Relaxed structures: P-6c2 BaTiSi3O9(11-20) on Ibam SiSe2(100)

1 cell of BaTiSi3O9(11-20) on 2 of SiSe2(100), with [0001] along [010]; the film is strained by +1.9% and −1.5% in the plane and +0.1% along its normal. The learned potential PET-MAD placed the film on the substrate, for up to three pairs of terminations. DFT then relaxed up to 6 Å on each side of the interface, with the rest of the substrate held and the rest of the film rigid, and the same atoms of each slab alone.

The interface (12 Ba, 108 O, 48 Se, 60 Si and 12 Ti atoms), relaxed in r2SCAN+rVV10:
240
Lattice="0 9.6415 0 -11.7015 0 0 0 0 51.84" pbc="T T F"
Se -11.692 3.614 6.51
Se -5.841 3.614 6.51
Se -8.769 6.03 6.527
Se -2.918 6.03 6.527
Si -10.228 4.811 7.784
Si -7.303 4.814 7.782
Si -4.378 4.811 7.784
Si -1.452 4.814 7.782
Se -8.763 3.582 9.028
Se -2.913 3.582 9.028
Se -11.691 6.028 9.041
Se -5.84 6.028 9.041
Se -5.853 1.191 9.58
Se -0.002 1.191 9.58
Se -8.777 8.455 9.576
Se -2.926 8.455 9.576
Si -10.24 0.001 10.863
Si -7.315 0 10.863
Si -4.389 0.001 10.863
Si -1.464 0 10.863
Se -8.776 1.196 12.139
Se -2.925 1.196 12.139
Se -5.851 8.445 12.139
Se 0 8.445 12.139
Se -5.851 3.625 12.578
Se 0 3.625 12.578
Se -8.776 6.017 12.578
Se -2.925 6.017 12.578
Si -10.239 4.821 13.861
Si -7.314 4.821 13.861
Si -4.388 4.821 13.861
Si -1.463 4.821 13.861
Se -8.776 3.625 15.143
Se -2.925 3.625 15.143
Se -5.851 6.017 15.143
Se 0 6.017 15.143
Se -5.851 1.196 15.582
Se 0 1.196 15.582
Se -8.776 8.445 15.582
Se -2.925 8.445 15.582
Si -10.239 0 16.865
Si -7.314 0 16.865
Si -4.388 0 16.865
Si -1.463 0 16.865
Se -8.776 1.196 18.147
Se -2.925 1.196 18.147
Se -5.851 8.445 18.147
Se 0 8.445 18.147
Se -5.851 3.625 18.586
Se 0 3.625 18.586
Se -8.776 6.017 18.586
Se -2.925 6.017 18.586
Si -10.234 4.817 19.866
Si -7.313 4.822 19.874
Si -4.401 4.832 19.873
Si -1.462 4.819 19.863
Se 0 6.006 21.139
Se -8.778 3.661 21.182
Se -2.93 3.656 21.169
Se -5.859 6.009 21.168
Se -8.695 8.909 21.377
Se -3.058 8.599 21.677
Se -0.19 1.429 21.853
Se -5.749 1.642 22.143
Si -10.262 0.113 22.767
Si -7.332 0.208 22.96
Si -1.493 9.577 22.991
Si -4.467 0.032 23.145
Se -11.578 8.207 23.817
Se -6.06 8.383 24.096
Se -8.942 1.278 24.219
Se -2.851 0.771 24.655
O -8.388 7.085 24.843
O -8.572 4.341 25.22
O -6.221 5.601 25.365
Si -7.871 5.726 25.501
O -3.855 4.692 26.086
O -4.24 7.269 26.085
Si -4.969 5.842 26.326
O -1.566 7.18 26.269
O -1.194 4.549 26.493
O -10.773 6.08 26.55
Ba -9.613 8.298 26.565
Ba -10.217 3.511 26.725
Si -0.609 6.012 26.74
O -6.692 1.187 26.86
Ti -2.947 8.251 26.976
Ti -2.768 3.625 27.081
O -8.043 6.042 27.2
O -1.507 2.241 27.416
O -4.288 2.509 27.504
O -4.31 9.504 27.531
Si -5.188 1.194 27.583
O -1.505 9.299 27.71
O -5.516 5.815 27.915
Si -7.51 1.221 28.327
Si -1.309 1.047 28.467
Si -7.064 5.993 28.474
O -8.451 2.506 28.556
O -3.103 7.237 28.566
O -8.433 9.566 28.577
O -2.839 4.54 28.698
O -0.665 6.085 28.666
O -11.493 1.184 29.119
O -5.97 1.224 29.08
Si -2.286 5.989 29.12
O -10.154 4.641 29.321
O -10.054 7.336 29.316
O -7.205 7.331 29.389
O -7.302 4.733 29.468
O -2.356 1.188 29.735
Si -10.891 6.02 29.665
Ti -8.675 3.618 30.175
Ti -8.657 8.409 30.168
Ba -4.889 3.558 30.25
Ba -4.869 8.507 30.263
Si -10.913 1.178 30.654
O -2.41 6.052 30.709
O -7.23 2.546 30.934
O -7.272 9.534 30.913
O -10.042 2.484 31.041
O -10.099 9.479 31.027
O -11.464 6.02 31.237
Si -2.144 1.187 31.37
O -0.526 1.186 31.663
Si -7.141 1.21 31.815
O -8.761 4.695 31.793
O -8.713 7.344 31.788
O -2.866 2.52 31.895
Si -1.289 6.029 31.869
O -2.907 9.513 31.888
O -6.378 6.004 32.023
Si -7.996 6.008 32.314
O -5.614 1.199 32.446
O -4.192 7.306 32.642
O -4.248 4.657 32.656
O -1.419 4.708 32.768
O -1.377 7.365 32.751
Si -5.053 6.001 33.012
O -8.202 1.194 33.056
Ba -10.649 3.602 33.501
Ti -2.835 3.602 33.501
Ba -10.65 8.424 33.499
Ti -2.834 8.423 33.5
O -8.201 6.015 33.946
Si -5.054 1.18 33.99
O -1.421 9.534 34.231
O -1.379 2.546 34.252
O -4.248 9.479 34.345
O -4.192 2.484 34.359
O -5.613 6.02 34.555
Si -7.995 1.187 34.688
O -6.377 1.186 34.981
Si -1.29 1.21 35.133
O -2.91 4.695 35.111
O -2.862 7.344 35.106
O -8.717 2.52 35.213
Si -7.14 6.029 35.187
O -8.758 9.513 35.206
O -0.527 6.004 35.341
Si -2.145 6.008 35.632
O -11.465 1.199 35.764
O -10.099 4.657 35.974
O -10.043 7.306 35.96
O -7.27 4.708 36.086
O -7.227 7.365 36.069
Si -10.904 6.001 36.33
O -2.351 1.194 36.374
Ti -8.685 3.602 36.819
Ba -4.798 3.602 36.819
Ti -8.685 8.423 36.818
Ba -4.799 8.424 36.818
Si -10.905 1.18 37.308
O -2.35 6.015 37.264
O -7.272 9.534 37.55
O -7.23 2.546 37.571
O -10.042 2.484 37.677
O -10.099 9.479 37.663
O -11.464 6.02 37.873
Si -2.144 1.187 38.006
O -0.526 1.186 38.299
O -8.761 4.695 38.429
O -8.713 7.344 38.424
Si -7.141 1.21 38.451
O -2.866 2.52 38.531
Si -1.289 6.029 38.505
O -2.907 9.513 38.525
O -6.378 6.004 38.659
Si -7.996 6.008 38.95
O -5.614 1.199 39.082
O -4.248 4.657 39.292
O -4.192 7.306 39.278
O -1.419 4.708 39.404
O -1.377 7.365 39.387
O -8.265 1.202 39.615
Si -5.058 5.999 39.669
Ba -10.843 3.509 39.94
Ba -10.842 8.55 39.97
Ti -2.872 3.587 40.181
Ti -2.87 8.436 40.176
Si -5.049 1.182 40.646
O -8.226 5.999 40.591
O -1.406 2.527 40.932
O -1.446 9.555 40.894
O -4.234 2.495 41.015
O -4.287 9.474 41.004
Si -8.014 1.204 41.197
O -5.677 6.034 41.202
O -6.449 1.203 41.636
O -8.783 2.527 41.691
O -2.878 4.686 41.695
O -2.808 7.353 41.703
O -8.775 9.521 41.701
Si -1.306 1.205 41.868
Si -7.179 6.002 41.862
O -11.442 1.17 42.426
Si -2.496 6.009 42.527
O -10.26 7.394 42.595
O -10.184 4.694 42.676
Si -10.981 6.026 42.742
O -0.817 5.958 42.686
O -7.4 4.713 42.804
O -7.47 7.269 42.818
O -2.303 1.198 43.134
Ti -8.737 3.449 43.242
Ti -8.752 8.577 43.233
Ba -4.246 3.603 43.804
Ba -4.227 8.438 43.793
O -3.226 6.021 43.915
Si -10.911 1.183 44.004
Si -6.61 1.191 44.204
O -9.981 2.505 44.19
O -7.364 2.571 44.2
O -9.995 9.494 44.215
O -7.362 9.452 44.167
O -5.102 1.193 44.445
Si -2.076 1.202 44.858
O -0.43 1.204 45.009
O -2.667 2.591 45.325
O -2.669 9.454 45.325

The strained slab of P-6c2 BaTiSi3O9(11-20) alone (12 Ba, 108 O, 36 Si and 12 Ti atoms), relaxed in r2SCAN+rVV10:
168
Lattice="0 9.6415 0 -11.7015 0 0 0 0 33.6" pbc="T T F"
O -8.355 7.088 6.558
O -8.54 4.343 6.915
O -6.189 5.604 7.061
Si -7.832 5.731 7.185
O -3.807 4.77 7.823
O -4.269 7.34 7.811
Si -4.962 5.891 8.029
O -1.58 7.184 7.981
Ba -9.575 8.295 8.136
O -1.171 4.548 8.245
O -10.778 6.122 8.26
Ba -10.153 3.57 8.431
Si -0.612 6.026 8.457
O -6.7 1.17 8.564
Ti -2.778 3.645 8.806
Ti -2.957 8.214 8.753
O -8.038 6.027 8.9
O -1.565 2.215 9.096
O -4.336 2.568 9.191
O -4.246 9.572 9.192
Si -5.187 1.218 9.268
O -1.496 9.287 9.423
O -5.513 5.838 9.622
Si -7.506 1.196 10.036
Si -1.323 1.046 10.169
Si -7.062 5.991 10.176
O -8.446 2.482 10.277
O -3.123 7.211 10.306
O -8.434 9.54 10.261
O -2.828 4.519 10.444
O -0.668 6.096 10.39
O -11.509 1.204 10.827
O -5.958 1.207 10.777
Si -2.281 5.969 10.851
O -10.152 4.644 11.03
O -10.054 7.336 11.023
O -7.208 7.321 11.106
O -7.301 4.726 11.168
O -2.363 1.186 11.444
Si -10.889 6.022 11.376
Ti -8.673 3.614 11.884
Ti -8.664 8.4 11.863
Ba -4.898 3.553 11.961
Ba -4.889 8.512 11.995
Si -10.915 1.178 12.359
O -2.419 6.053 12.434
O -7.23 2.546 12.644
O -7.272 9.533 12.623
O -10.099 9.479 12.737
O -10.042 2.484 12.751
O -11.464 6.02 12.947
Si -2.144 1.186 13.079
O -0.526 1.185 13.373
Si -7.141 1.209 13.525
O -8.761 4.695 13.503
O -8.713 7.343 13.498
O -2.866 2.52 13.605
Si -1.289 6.028 13.579
O -2.907 9.513 13.598
O -6.378 6.004 13.733
Si -7.996 6.007 14.024
O -5.614 1.199 14.156
O -4.248 4.657 14.366
O -4.192 7.306 14.352
O -1.419 4.708 14.477
O -1.377 7.365 14.461
Si -5.053 6 14.722
O -8.202 1.194 14.766
Ba -10.649 3.602 15.211
Ti -2.835 3.601 15.211
Ba -10.65 8.423 15.209
Ti -2.834 8.422 15.209
Si -5.054 1.18 15.699
O -8.201 6.015 15.655
O -1.421 9.533 15.941
O -1.379 2.546 15.962
O -4.192 2.484 16.069
O -4.248 9.479 16.055
O -5.613 6.02 16.265
Si -7.995 1.186 16.398
O -6.377 1.185 16.691
Si -1.29 1.209 16.843
O -2.91 4.695 16.821
O -2.862 7.343 16.816
O -8.717 2.52 16.923
Si -7.14 6.028 16.897
O -8.758 9.513 16.916
O -0.527 6.004 17.051
Si -2.145 6.007 17.342
O -11.465 1.199 17.474
O -10.099 4.657 17.684
O -10.043 7.306 17.67
O -7.27 4.708 17.796
O -7.227 7.365 17.779
Si -10.904 6 18.04
O -2.351 1.194 18.084
Ti -8.685 3.601 18.529
Ba -4.798 3.602 18.529
Ti -8.685 8.422 18.527
Ba -4.799 8.423 18.527
Si -10.905 1.18 19.017
O -2.35 6.015 18.974
O -7.23 2.546 19.28
O -7.272 9.533 19.259
O -10.042 2.484 19.387
O -10.099 9.479 19.373
O -11.464 6.02 19.583
Si -2.144 1.186 19.716
O -0.526 1.185 20.009
O -8.761 4.695 20.139
O -8.713 7.343 20.134
Si -7.141 1.209 20.161
O -2.866 2.52 20.241
Si -1.289 6.028 20.215
O -2.907 9.513 20.234
O -6.378 6.004 20.369
Si -7.996 6.007 20.66
O -5.614 1.199 20.792
O -4.248 4.657 21.002
O -4.192 7.306 20.988
O -1.419 4.708 21.114
O -1.377 7.365 21.097
O -8.265 1.202 21.325
Si -5.058 5.999 21.379
Ba -10.843 3.508 21.649
Ba -10.842 8.55 21.68
Ti -2.872 3.586 21.89
Ti -2.87 8.436 21.886
O -8.226 5.999 22.3
Si -5.049 1.182 22.356
O -1.406 2.527 22.642
O -1.446 9.555 22.604
O -4.234 2.495 22.725
O -4.287 9.474 22.714
Si -8.014 1.204 22.907
O -5.677 6.034 22.912
O -6.449 1.203 23.346
O -8.783 2.526 23.401
O -2.878 4.685 23.405
O -2.808 7.353 23.413
O -8.775 9.521 23.411
Si -1.306 1.205 23.578
Si -7.179 6.001 23.571
O -11.442 1.17 24.136
Si -2.496 6.008 24.237
O -10.26 7.394 24.305
O -10.184 4.693 24.386
O -0.817 5.957 24.396
O -7.4 4.712 24.513
Si -10.981 6.026 24.452
O -7.47 7.269 24.528
O -2.303 1.198 24.844
Ti -8.752 8.576 24.943
Ti -8.737 3.449 24.952
Ba -4.246 3.602 25.514
Ba -4.227 8.437 25.503
O -3.226 6.021 25.625
Si -10.911 1.183 25.713
Si -6.61 1.19 25.914
O -9.981 2.505 25.9
O -7.364 2.571 25.91
O -9.995 9.493 25.924
O -7.362 9.451 25.877
O -5.102 1.192 26.155
Si -2.076 1.201 26.568
O -0.43 1.204 26.719
O -2.667 2.591 27.035
O -2.669 9.453 27.035
